Relaxed point defects in HfCaLuN3 (P3112)

Each is one defect in a periodic cell, named by the atoms that it adds and removes. Nearby atoms may have rearranged, and its site needn't be the most stable one. Unless it was free, the lattice is the bulk crystal's, which may come from another functional.

One N vacancy (Ca12Hf12Lu12N35), relaxed in r2SCAN:
71
Lattice="5.7909 10.0302 0 0 10.0302 -8.0952 -8.6864 -15.0453 16.1903" pbc="T T T"
Hf 0.952 9.476 -5.435
Hf 3.833 14.522 -5.416
N -1.069 6.077 -4.041
N 1.817 11.087 -4.041
Ca 0.012 4.417 -2.698
Lu -0.001 7.735 -2.708
Ca 2.887 9.434 -2.701
Lu 2.938 12.795 -2.718
N 0.77 9.608 -1.362
N -2.145 4.559 -1.337
N 1.061 6.074 -1.349
N 3.956 11.09 -1.349
Ca -0.936 2.813 0.003
Hf 1.957 4.468 0.003
Lu -0.909 6.164 0.009
Ca 1.972 7.812 0
Hf 4.866 9.492 -0.008
Lu 1.97 11.118 0.019
N 0.002 0.885 1.345
N -2.902 2.913 1.343
N 0.012 4.572 1.346
N -0.006 7.917 1.343
N 2.901 9.606 1.311
N 2.898 5.91 1.354
Hf -4.869 -0.55 2.718
Lu -1.961 1.13 2.676
Ca 0.937 2.803 2.702
Hf -1.94 4.467 2.737
Lu 0.95 6.138 2.705
Ca 3.825 7.817 2.688
N -3.972 -2.264 4.024
N -0.788 -0.466 4.025
N -3.965 1.048 4.042
N -1.067 2.728 4.034
N 2.12 4.561 4.067
N -1.057 6.053 4.06
Hf -0.061 0.978 5.303
Hf -2.89 -3.954 5.413
Lu -5.789 -2.248 5.403
Ca -2.917 -0.613 5.397
Lu -2.897 2.755 5.395
Ca 0.002 4.426 5.398
N -1.83 -2.287 6.746
N -5.016 -0.447 6.746
N -1.818 1.054 6.726
N -2.112 4.563 6.746
N -4.717 -3.968 6.766
Lu -6.73 -3.883 8.097
Ca -3.823 -2.183 8.095
Hf -0.917 -0.535 8.079
Lu -3.843 1.123 8.089
Ca -0.936 2.8 8.094
Hf -3.773 -5.451 8.189
N -5.786 -2.105 9.45
N 0.006 0.898 9.424
N -2.875 2.904 9.432
N -5.792 -5.455 9.458
N -2.886 -4.099 9.467
N -2.921 -0.443 9.468
Ca -4.855 -7.228 10.79
Lu -4.855 -3.882 10.816
Ca -1.962 -2.206 10.804
Lu -1.945 1.123 10.787
N -6.565 -10.48 12.138
N -6.849 -7.312 12.146
N -3.66 -5.459 12.147
N -3.973 -2.301 12.181
Hf -5.786 -8.944 13.489
Hf -2.892 -3.945 13.5
N -7.616 -12.311 14.846
N -4.728 -7.309 14.836
